Relaxed structures: P-6m2 GaSe(0001) on Immm Na2PtO2(001)

7 cells of GaSe(0001) on 6 of Na2PtO2(001), with [10-10] along [100]; the film is strained by +3.5% and −3.7% in the plane and +0.1% along its normal. The learned potential PET-MAD placed the film on the substrate, for up to three pairs of terminations. DFT then relaxed up to 6 Å on each side of the interface, with the rest of the substrate held and the rest of the film rigid, and the same atoms of each slab alone.

The interface (56 Ga, 48 Na, 48 O, 24 Pt and 56 Se atoms), relaxed in r2SCAN+rVV10:
232
Lattice="-6.2719 0 0 -3.1359 -13.6164 0 0 0 64" pbc="T T F"
Na -6.273 -13.607 7.662
Na -3.137 -13.607 7.662
Na -6.273 -9.068 7.662
Na -3.137 -9.068 7.662
Na -6.273 -4.529 7.662
Na -3.137 -4.529 7.662
O -6.267 -11.338 7.832
O -3.131 -11.338 7.832
O -6.267 -6.799 7.832
O -3.131 -6.799 7.832
O -6.267 -2.26 7.832
O -3.131 -2.26 7.832
Pt -7.836 -11.348 9.132
Pt -4.7 -11.348 9.132
Pt -7.836 -6.809 9.132
Pt -4.7 -6.809 9.132
Pt -4.7 -2.27 9.132
Pt -1.564 -2.27 9.132
O -6.267 -11.345 10.464
O -3.131 -11.345 10.464
O -6.267 -6.806 10.464
O -3.131 -6.806 10.464
O -6.267 -2.268 10.464
O -3.131 -2.268 10.464
Na -6.275 -9.077 10.85
Na -3.139 -9.077 10.85
Na -6.275 -4.538 10.85
Na -3.139 -4.538 10.85
Na -3.139 0.001 10.85
Na -0.003 0.001 10.85
Na -7.834 -11.348 12.198
Na -4.698 -11.348 12.198
Na -7.834 -6.809 12.198
Na -4.698 -6.809 12.198
Na -4.698 -2.27 12.198
Na -1.562 -2.27 12.198
O -7.84 -9.078 12.552
O -4.704 -9.078 12.552
O -4.704 -4.539 12.552
O -1.568 -4.539 12.552
O -4.704 0 12.552
O -1.568 0 12.552
Pt -6.272 -9.078 13.877
Pt -3.136 -9.078 13.877
Pt -6.272 -4.539 13.877
Pt -3.136 -4.539 13.877
Pt -3.136 0 13.877
Pt 0 0 13.877
O -7.84 -9.078 15.201
O -4.704 -9.078 15.201
O -4.704 -4.539 15.201
O -1.568 -4.539 15.201
O -4.704 0 15.201
O -1.568 0 15.201
Na -7.84 -11.347 15.523
Na -4.704 -11.347 15.523
Na -4.704 -6.808 15.523
Na -1.568 -6.808 15.523
Na -4.704 -2.269 15.523
Na -1.568 -2.269 15.523
Na -6.272 -9.078 16.907
Na -3.136 -9.078 16.907
Na -6.272 -4.539 16.907
Na -3.136 -4.539 16.907
Na -3.136 0 16.907
Na 0 0 16.907
O -6.272 -11.347 17.228
O -3.136 -11.347 17.228
O -6.272 -6.808 17.228
O -3.136 -6.808 17.228
O -6.272 -2.269 17.228
O -3.136 -2.269 17.228
Pt -7.84 -11.347 18.552
Pt -4.704 -11.347 18.552
Pt -4.704 -6.808 18.552
Pt -1.568 -6.808 18.552
Pt -4.704 -2.269 18.552
Pt -1.568 -2.269 18.552
O -6.272 -11.346 19.869
O -3.136 -11.347 19.869
O -6.272 -6.808 19.869
O -3.136 -6.808 19.869
O -6.272 -2.269 19.869
O -3.136 -2.268 19.869
Na -6.271 -9.077 20.215
Na -3.135 -9.077 20.212
Na -6.273 -4.538 20.215
Na -3.137 -4.538 20.213
Na -3.138 0.001 20.214
Na -0.002 0 20.214
Na -7.84 -11.346 21.588
Na -4.704 -11.346 21.589
Na -4.704 -6.807 21.588
Na -1.569 -6.807 21.587
Na -4.703 -2.268 21.589
Na -1.568 -2.268 21.588
O -7.842 -9.076 21.932
O -4.7 -9.077 21.931
O -4.702 -4.538 21.932
O -1.572 -4.538 21.932
O -4.707 0.001 21.932
O -1.57 0.001 21.932
Pt -3.139 -13.608 23.259
Pt -6.271 -9.078 23.255
Pt -3.135 -9.073 23.261
Pt -6.273 -4.532 23.256
Pt -3.137 -4.539 23.261
Pt -3.138 -0.004 23.258
O -7.842 -13.613 24.548
O -4.707 -13.612 24.548
O -7.834 -9.075 24.548
O -4.709 -9.075 24.548
O -4.71 -4.532 24.548
O -1.564 -4.531 24.549
Na -7.834 -11.346 24.843
Na -4.705 -11.345 24.848
Na -7.833 -6.803 24.836
Na -4.71 -6.804 24.842
Na -4.709 -2.264 24.848
Na -1.568 -2.263 24.846
Se -3.131 -8.802 27.449
Se -3.131 -4.938 27.449
Se -3.134 -12.68 27.456
Se -6.277 -10.769 27.49
Se -6.28 -6.866 27.505
Se -6.277 -2.964 27.485
Se -3.136 -1.054 27.46
Ga -5.273 -12.715 28.631
Ga -5.253 -8.816 28.627
Ga -5.255 -4.916 28.627
Ga -2.163 -2.99 28.648
Ga -5.278 -1.018 28.633
Ga -8.439 -10.745 28.652
Ga -2.176 -6.868 28.663
Ga -5.274 -12.708 31.067
Ga -8.409 -10.754 31.078
Ga -5.275 -8.814 31.064
Ga -2.136 -6.868 31.083
Ga -5.275 -4.919 31.064
Ga -2.137 -2.981 31.076
Ga -5.274 -1.026 31.068
Se -3.131 -12.703 32.22
Se -6.267 -10.758 32.22
Se -3.131 -8.813 32.22
Se -6.267 -6.867 32.22
Se -3.131 -4.922 32.22
Se -6.267 -2.977 32.22
Se -3.131 -1.032 32.22
Se -5.241 -12.7 35.496
Se -8.377 -10.755 35.496
Se -5.241 -8.809 35.496
Se -2.105 -6.864 35.496
Se -5.241 -4.919 35.496
Se -2.105 -2.974 35.496
Se -5.241 -1.029 35.496
Ga -7.376 -12.7 36.655
Ga -4.24 -10.755 36.655
Ga -7.376 -8.81 36.655
Ga -4.24 -6.865 36.655
Ga -7.376 -4.919 36.655
Ga -4.24 -2.974 36.655
Ga -1.104 -1.029 36.655
Ga -7.38 -12.702 39.087
Ga -4.244 -10.757 39.087
Ga -7.38 -8.812 39.087
Ga -4.244 -6.867 39.087
Ga -7.38 -4.922 39.087
Ga -4.244 -2.976 39.087
Ga -1.108 -1.031 39.087
Se -5.245 -12.702 40.244
Se -8.381 -10.757 40.244
Se -5.245 -8.811 40.244
Se -2.109 -6.866 40.244
Se -5.245 -4.921 40.244
Se -2.109 -2.976 40.244
Se -5.245 -1.031 40.244
Se -3.127 -12.702 43.522
Se -6.263 -10.756 43.522
Se -3.127 -8.811 43.522
Se -6.263 -6.866 43.522
Se -3.127 -4.921 43.522
Se -6.263 -2.976 43.522
Se -3.127 -1.03 43.522
Ga -5.264 -12.702 44.681
Ga -8.4 -10.757 44.681
Ga -5.264 -8.811 44.681
Ga -2.128 -6.866 44.681
Ga -5.264 -4.921 44.681
Ga -2.128 -2.976 44.681
Ga -5.264 -1.03 44.681
Ga -5.268 -12.704 47.113
Ga -8.404 -10.758 47.113
Ga -5.268 -8.813 47.113
Ga -2.132 -6.868 47.113
Ga -5.268 -4.923 47.113
Ga -2.132 -2.978 47.113
Ga -5.268 -1.032 47.113
Se -3.131 -12.703 48.271
Se -6.267 -10.758 48.271
Se -3.131 -8.813 48.271
Se -6.267 -6.867 48.271
Se -3.131 -4.922 48.271
Se -6.267 -2.977 48.271
Se -3.131 -1.032 48.271
Se -5.241 -12.7 51.547
Se -8.377 -10.755 51.547
Se -5.241 -8.809 51.547
Se -2.105 -6.864 51.547
Se -5.241 -4.919 51.547
Se -2.105 -2.974 51.547
Se -5.241 -1.029 51.547
Ga -7.378 -12.7 52.706
Ga -4.242 -10.755 52.706
Ga -7.378 -8.81 52.706
Ga -4.242 -6.865 52.706
Ga -7.378 -4.92 52.706
Ga -4.242 -2.974 52.706
Ga -1.106 -1.029 52.706
Ga -7.387 -12.7 55.145
Ga -4.251 -10.755 55.145
Ga -7.387 -8.81 55.145
Ga -4.251 -6.865 55.145
Ga -7.387 -4.919 55.145
Ga -4.251 -2.974 55.145
Ga -1.115 -1.029 55.145
Se -5.249 -12.699 56.305
Se -8.385 -10.754 56.305
Se -5.249 -8.809 56.305
Se -2.113 -6.863 56.305
Se -5.249 -4.918 56.305
Se -2.113 -2.973 56.305
Se -5.249 -1.028 56.305

The strained slab of P-6m2 GaSe(0001) alone (56 Ga and 56 Se atoms), relaxed in r2SCAN+rVV10:
112
Lattice="-6.2719 0 0 -3.1359 -13.6164 0 0 0 43.2" pbc="T T F"
Se -3.139 -12.701 7.18
Se -6.275 -10.757 7.179
Se -3.139 -8.811 7.178
Se -6.274 -6.867 7.179
Se -3.138 -4.921 7.179
Se -6.274 -2.976 7.179
Se -3.139 -1.03 7.18
Ga -5.277 -12.702 8.339
Ga -8.413 -10.757 8.339
Ga -5.277 -8.812 8.338
Ga -2.14 -6.867 8.339
Ga -5.277 -4.922 8.339
Ga -2.141 -2.976 8.339
Ga -5.278 -1.03 8.339
Ga -5.27 -12.703 10.778
Ga -8.407 -10.758 10.778
Ga -5.271 -8.813 10.777
Ga -2.135 -6.867 10.778
Ga -5.271 -4.922 10.778
Ga -2.135 -2.977 10.778
Ga -5.271 -1.032 10.777
Se -3.132 -12.702 11.937
Se -6.268 -10.757 11.937
Se -3.132 -8.812 11.937
Se -6.268 -6.867 11.937
Se -3.132 -4.921 11.937
Se -6.268 -2.976 11.937
Se -3.132 -1.031 11.937
Se -5.243 -12.699 15.213
Se -8.379 -10.754 15.213
Se -5.243 -8.809 15.213
Se -2.107 -6.863 15.213
Se -5.243 -4.918 15.213
Se -2.107 -2.973 15.213
Se -5.243 -1.028 15.213
Ga -7.378 -12.699 16.372
Ga -4.242 -10.754 16.372
Ga -7.378 -8.809 16.372
Ga -4.242 -6.864 16.372
Ga -7.378 -4.918 16.372
Ga -4.242 -2.973 16.372
Ga -1.106 -1.028 16.372
Ga -7.382 -12.701 18.804
Ga -4.246 -10.756 18.804
Ga -7.382 -8.811 18.804
Ga -4.246 -6.866 18.804
Ga -7.382 -4.921 18.804
Ga -4.246 -2.976 18.804
Ga -1.11 -1.03 18.804
Se -5.247 -12.701 19.961
Se -8.383 -10.756 19.961
Se -5.247 -8.81 19.961
Se -2.111 -6.865 19.961
Se -5.247 -4.92 19.961
Se -2.111 -2.975 19.961
Se -5.247 -1.03 19.961
Se -3.129 -12.701 23.239
Se -6.264 -10.755 23.239
Se -3.128 -8.81 23.239
Se -6.264 -6.865 23.239
Se -3.128 -4.92 23.239
Se -6.264 -2.975 23.239
Se -3.128 -1.03 23.239
Ga -5.266 -12.701 24.398
Ga -8.402 -10.756 24.398
Ga -5.266 -8.81 24.398
Ga -2.13 -6.865 24.398
Ga -5.266 -4.92 24.398
Ga -2.13 -2.975 24.398
Ga -5.266 -1.03 24.398
Ga -5.27 -12.703 26.83
Ga -8.406 -10.758 26.83
Ga -5.27 -8.812 26.83
Ga -2.134 -6.867 26.83
Ga -5.27 -4.922 26.83
Ga -2.134 -2.977 26.83
Ga -5.27 -1.032 26.83
Se -3.132 -12.702 27.988
Se -6.268 -10.757 27.988
Se -3.132 -8.812 27.988
Se -6.268 -6.867 27.988
Se -3.132 -4.921 27.988
Se -6.268 -2.976 27.988
Se -3.132 -1.031 27.988
Se -5.243 -12.699 31.265
Se -8.379 -10.754 31.265
Se -5.243 -8.809 31.265
Se -2.107 -6.863 31.265
Se -5.243 -4.918 31.265
Se -2.107 -2.973 31.265
Se -5.243 -1.028 31.265
Ga -7.38 -12.7 32.423
Ga -4.244 -10.754 32.423
Ga -7.38 -8.809 32.423
Ga -4.244 -6.864 32.423
Ga -7.38 -4.919 32.423
Ga -4.244 -2.974 32.423
Ga -1.108 -1.028 32.423
Ga -7.389 -12.699 34.862
Ga -4.253 -10.754 34.862
Ga -7.389 -8.809 34.862
Ga -4.253 -6.864 34.862
Ga -7.389 -4.918 34.862
Ga -4.253 -2.973 34.862
Ga -1.117 -1.028 34.862
Se -5.251 -12.698 36.022
Se -8.387 -10.753 36.022
Se -5.251 -8.808 36.022
Se -2.115 -6.862 36.022
Se -5.251 -4.917 36.022
Se -2.115 -2.972 36.022
Se -5.251 -1.027 36.022

The interface (56 Ga, 48 Na, 48 O, 24 Pt and 56 Se atoms), relaxed in r2SCAN+rVV10:
232
Lattice="-6.2719 0 0 -3.1359 -13.6164 0 0 0 64" pbc="T T F"
Na -6.273 -13.607 7.661
Na -3.137 -13.607 7.661
Na -6.273 -9.068 7.661
Na -3.137 -9.068 7.661
Na -6.273 -4.529 7.661
Na -3.137 -4.529 7.661
O -6.267 -11.338 7.831
O -3.131 -11.338 7.831
O -6.267 -6.799 7.831
O -3.131 -6.799 7.831
O -6.267 -2.26 7.831
O -3.131 -2.26 7.831
Pt -7.836 -11.348 9.132
Pt -4.7 -11.348 9.132
Pt -7.836 -6.809 9.132
Pt -4.7 -6.809 9.132
Pt -4.7 -2.27 9.132
Pt -1.564 -2.27 9.132
O -6.267 -11.345 10.464
O -3.131 -11.345 10.464
O -6.267 -6.806 10.464
O -3.131 -6.806 10.464
O -6.267 -2.268 10.464
O -3.131 -2.268 10.464
Na -6.275 -9.077 10.849
Na -3.139 -9.077 10.849
Na -6.275 -4.538 10.849
Na -3.139 -4.538 10.849
Na -3.139 0.001 10.849
Na -0.003 0.001 10.849
Na -7.834 -11.348 12.197
Na -4.698 -11.348 12.197
Na -7.834 -6.809 12.197
Na -4.698 -6.809 12.197
Na -4.698 -2.27 12.197
Na -1.562 -2.27 12.197
O -7.84 -9.078 12.552
O -4.704 -9.078 12.552
O -4.704 -4.539 12.552
O -1.568 -4.539 12.552
O -4.704 0 12.552
O -1.568 0 12.552
Pt -6.272 -9.078 13.876
Pt -3.136 -9.078 13.876
Pt -6.272 -4.539 13.876
Pt -3.136 -4.539 13.876
Pt -3.136 0 13.876
Pt 0 0 13.876
O -7.84 -9.078 15.201
O -4.704 -9.078 15.201
O -4.704 -4.539 15.201
O -1.568 -4.539 15.201
O -4.704 0 15.201
O -1.568 0 15.201
Na -7.84 -11.347 15.522
Na -4.704 -11.347 15.522
Na -4.704 -6.808 15.522
Na -1.568 -6.808 15.522
Na -4.704 -2.269 15.522
Na -1.568 -2.269 15.522
Na -6.272 -9.078 16.906
Na -3.136 -9.078 16.906
Na -6.272 -4.539 16.906
Na -3.136 -4.539 16.906
Na -3.136 0 16.906
Na 0 0 16.906
O -6.272 -11.347 17.227
O -3.136 -11.347 17.227
O -6.272 -6.808 17.227
O -3.136 -6.808 17.227
O -6.272 -2.269 17.227
O -3.136 -2.269 17.227
Pt -7.84 -11.347 18.552
Pt -4.704 -11.347 18.552
Pt -4.704 -6.808 18.552
Pt -1.568 -6.808 18.552
Pt -4.704 -2.269 18.552
Pt -1.568 -2.269 18.552
O -6.272 -11.346 19.868
O -3.136 -11.346 19.869
O -6.272 -6.807 19.868
O -3.136 -6.808 19.869
O -6.272 -2.268 19.869
O -3.136 -2.269 19.868
Na -6.273 -9.076 20.212
Na -3.137 -9.077 20.214
Na -6.272 -4.538 20.213
Na -3.136 -4.538 20.213
Na -6.27 0.001 20.214
Na -3.134 0.001 20.212
Na -7.839 -11.346 21.587
Na -4.704 -11.345 21.586
Na -4.704 -6.807 21.588
Na -1.567 -6.807 21.588
Na -4.703 -2.268 21.588
Na -1.568 -2.268 21.587
O -4.705 -13.615 21.931
O -7.838 -9.077 21.931
O -4.707 -9.077 21.931
O -4.703 -4.538 21.931
O -1.568 -4.537 21.931
O -4.698 0.001 21.931
Pt -9.405 -13.614 23.255
Pt -6.269 -13.609 23.26
Pt -6.273 -9.075 23.26
Pt -3.137 -9.067 23.255
Pt -6.271 -4.539 23.257
Pt -3.135 -4.528 23.258
O -7.843 -13.608 24.546
O -4.696 -13.608 24.548
O -7.846 -9.066 24.547
O -4.7 -9.064 24.548
O -4.704 -4.529 24.547
O -1.567 -4.53 24.548
Na -7.841 -11.337 24.841
Na -4.692 -11.337 24.837
Na -7.835 -6.797 24.848
Na -4.695 -6.796 24.845
Na -4.702 -2.262 24.846
Na -1.559 -2.263 24.843
Se -6.258 -13.351 27.448
Se -6.259 -9.487 27.448
Se -3.136 -11.415 27.504
Se -3.133 -7.513 27.483
Se -6.264 -5.603 27.46
Se -3.126 -3.612 27.455
Se -6.27 -1.7 27.49
Ga -8.381 -13.364 28.626
Ga -8.384 -9.465 28.626
Ga -5.291 -7.539 28.647
Ga -2.135 -5.566 28.632
Ga -5.264 -3.647 28.629
Ga -5.304 -11.418 28.661
Ga -2.16 -1.678 28.652
Ga -8.394 -13.363 31.063
Ga -5.255 -11.416 31.082
Ga -8.394 -9.467 31.063
Ga -5.256 -7.53 31.075
Ga -2.121 -5.574 31.067
Ga -5.257 -3.641 31.066
Ga -2.12 -1.686 31.078
Se -6.25 -13.361 32.219
Se -3.115 -11.416 32.219
Se -6.25 -9.471 32.219
Se -3.115 -7.526 32.219
Se -6.25 -5.58 32.219
Se -3.114 -3.635 32.219
Se -6.25 -1.69 32.219
Se -4.132 -13.361 35.497
Se -7.268 -11.416 35.497
Se -4.132 -9.471 35.497
Se -7.268 -7.526 35.497
Se -4.132 -5.58 35.497
Se -0.996 -3.635 35.497
Se -4.132 -1.69 35.497
Ga -6.27 -13.361 36.656
Ga -3.134 -11.416 36.656
Ga -6.27 -9.471 36.656
Ga -3.134 -7.526 36.656
Ga -6.27 -5.58 36.656
Ga -3.134 -3.635 36.656
Ga -6.27 -1.69 36.656
Ga -6.274 -13.363 39.088
Ga -3.138 -11.418 39.088
Ga -6.274 -9.473 39.088
Ga -3.138 -7.527 39.088
Ga -6.274 -5.582 39.088
Ga -3.138 -3.637 39.088
Ga -6.274 -1.692 39.088
Se -4.136 -13.363 40.246
Se -7.272 -11.417 40.246
Se -4.136 -9.472 40.246
Se -7.272 -7.527 40.246
Se -4.136 -5.582 40.246
Se -1 -3.636 40.246
Se -4.136 -1.691 40.246
Se -6.247 -13.359 43.522
Se -3.111 -11.414 43.522
Se -6.247 -9.469 43.522
Se -3.111 -7.524 43.522
Se -6.247 -5.579 43.522
Se -3.111 -3.633 43.522
Se -6.247 -1.688 43.522
Ga -8.382 -13.36 44.681
Ga -5.246 -11.414 44.681
Ga -8.382 -9.469 44.681
Ga -5.246 -7.524 44.681
Ga -2.11 -5.579 44.681
Ga -5.246 -3.634 44.681
Ga -2.11 -1.688 44.681
Ga -8.385 -13.362 47.113
Ga -5.25 -11.417 47.113
Ga -8.385 -9.472 47.113
Ga -5.25 -7.526 47.113
Ga -2.114 -5.581 47.113
Ga -5.25 -3.636 47.113
Ga -2.114 -1.691 47.113
Se -6.25 -13.361 48.27
Se -3.115 -11.416 48.27
Se -6.25 -9.471 48.27
Se -3.115 -7.526 48.27
Se -6.25 -5.58 48.27
Se -3.114 -3.635 48.27
Se -6.25 -1.69 48.27
Se -4.132 -13.361 51.548
Se -7.268 -11.416 51.548
Se -4.132 -9.471 51.548
Se -7.268 -7.526 51.548
Se -4.132 -5.58 51.548
Se -0.996 -3.635 51.548
Se -4.132 -1.69 51.548
Ga -6.27 -13.362 52.707
Ga -3.134 -11.416 52.707
Ga -6.27 -9.471 52.707
Ga -3.134 -7.526 52.707
Ga -6.27 -5.581 52.707
Ga -3.134 -3.636 52.707
Ga -6.27 -1.691 52.707
Ga -6.277 -13.361 55.147
Ga -3.141 -11.416 55.147
Ga -6.277 -9.471 55.147
Ga -3.141 -7.526 55.147
Ga -6.277 -5.58 55.147
Ga -3.141 -3.635 55.147
Ga -6.277 -1.69 55.147
Se -4.138 -13.36 56.307
Se -7.274 -11.415 56.307
Se -4.138 -9.47 56.307
Se -7.274 -7.524 56.307
Se -4.138 -5.579 56.307
Se -1.002 -3.634 56.307
Se -4.138 -1.689 56.307

The strained slab of P-6m2 GaSe(0001) alone (56 Ga and 56 Se atoms), relaxed in r2SCAN+rVV10:
112
Lattice="-6.2719 0 0 -3.1359 -13.6164 0 0 0 43.2" pbc="T T F"
Se -6.262 -13.359 7.177
Se -3.125 -11.415 7.178
Se -6.262 -9.469 7.179
Se -3.124 -7.524 7.178
Se -6.262 -5.58 7.178
Se -3.124 -3.634 7.179
Se -6.261 -1.688 7.178
Ga -8.4 -13.361 8.338
Ga -5.264 -11.416 8.338
Ga -8.399 -9.471 8.338
Ga -5.263 -7.525 8.338
Ga -2.128 -5.58 8.337
Ga -5.264 -3.636 8.337
Ga -2.127 -1.688 8.338
Ga -8.392 -13.361 10.777
Ga -5.255 -11.416 10.776
Ga -8.392 -9.47 10.776
Ga -5.255 -7.524 10.776
Ga -2.12 -5.58 10.776
Ga -5.256 -3.635 10.776
Ga -2.12 -1.689 10.776
Se -6.254 -13.36 11.935
Se -3.118 -11.415 11.935
Se -6.254 -9.47 11.935
Se -3.118 -7.524 11.935
Se -6.254 -5.579 11.935
Se -3.118 -3.634 11.935
Se -6.254 -1.689 11.935
Se -4.136 -13.36 15.214
Se -7.272 -11.415 15.214
Se -4.136 -9.469 15.214
Se -7.272 -7.524 15.214
Se -4.136 -5.579 15.214
Se -1 -3.634 15.214
Se -4.136 -1.689 15.214
Ga -6.274 -13.36 16.372
Ga -3.138 -11.415 16.372
Ga -6.274 -9.469 16.372
Ga -3.138 -7.524 16.372
Ga -6.274 -5.579 16.372
Ga -3.138 -3.634 16.372
Ga -6.274 -1.689 16.372
Ga -6.277 -13.362 18.804
Ga -3.142 -11.416 18.804
Ga -6.277 -9.471 18.804
Ga -3.141 -7.526 18.804
Ga -6.277 -5.581 18.804
Ga -3.141 -3.636 18.804
Ga -6.277 -1.69 18.804
Se -4.14 -13.361 19.963
Se -7.276 -11.416 19.963
Se -4.14 -9.471 19.963
Se -7.276 -7.526 19.963
Se -4.14 -5.58 19.963
Se -1.004 -3.635 19.963
Se -4.14 -1.69 19.963
Se -6.25 -13.358 23.239
Se -3.115 -11.413 23.239
Se -6.25 -9.468 23.239
Se -3.114 -7.522 23.239
Se -6.25 -5.577 23.239
Se -3.114 -3.632 23.239
Se -6.25 -1.687 23.239
Ga -8.386 -13.358 24.397
Ga -5.25 -11.413 24.397
Ga -8.386 -9.468 24.397
Ga -5.25 -7.523 24.397
Ga -2.114 -5.577 24.397
Ga -5.25 -3.632 24.397
Ga -2.114 -1.687 24.397
Ga -8.389 -13.361 26.829
Ga -5.253 -11.415 26.829
Ga -8.389 -9.47 26.829
Ga -5.253 -7.525 26.829
Ga -2.117 -5.58 26.829
Ga -5.253 -3.635 26.829
Ga -2.117 -1.689 26.829
Se -6.254 -13.36 27.987
Se -3.118 -11.415 27.987
Se -6.254 -9.47 27.987
Se -3.118 -7.524 27.987
Se -6.254 -5.579 27.987
Se -3.118 -3.634 27.987
Se -6.254 -1.689 27.987
Se -4.136 -13.36 31.265
Se -7.272 -11.415 31.265
Se -4.136 -9.469 31.265
Se -7.272 -7.524 31.265
Se -4.136 -5.579 31.265
Se -1 -3.634 31.265
Se -4.136 -1.689 31.265
Ga -6.274 -13.36 32.424
Ga -3.138 -11.415 32.424
Ga -6.274 -9.47 32.424
Ga -3.138 -7.525 32.424
Ga -6.274 -5.58 32.424
Ga -3.138 -3.634 32.424
Ga -6.274 -1.689 32.424
Ga -6.281 -13.36 34.863
Ga -3.145 -11.415 34.863
Ga -6.281 -9.47 34.863
Ga -3.145 -7.524 34.863
Ga -6.281 -5.579 34.863
Ga -3.145 -3.634 34.863
Ga -6.281 -1.689 34.863
Se -4.142 -13.359 36.023
Se -7.278 -11.414 36.023
Se -4.142 -9.468 36.023
Se -7.278 -7.523 36.023
Se -4.142 -5.578 36.023
Se -1.006 -3.633 36.023
Se -4.142 -1.688 36.023
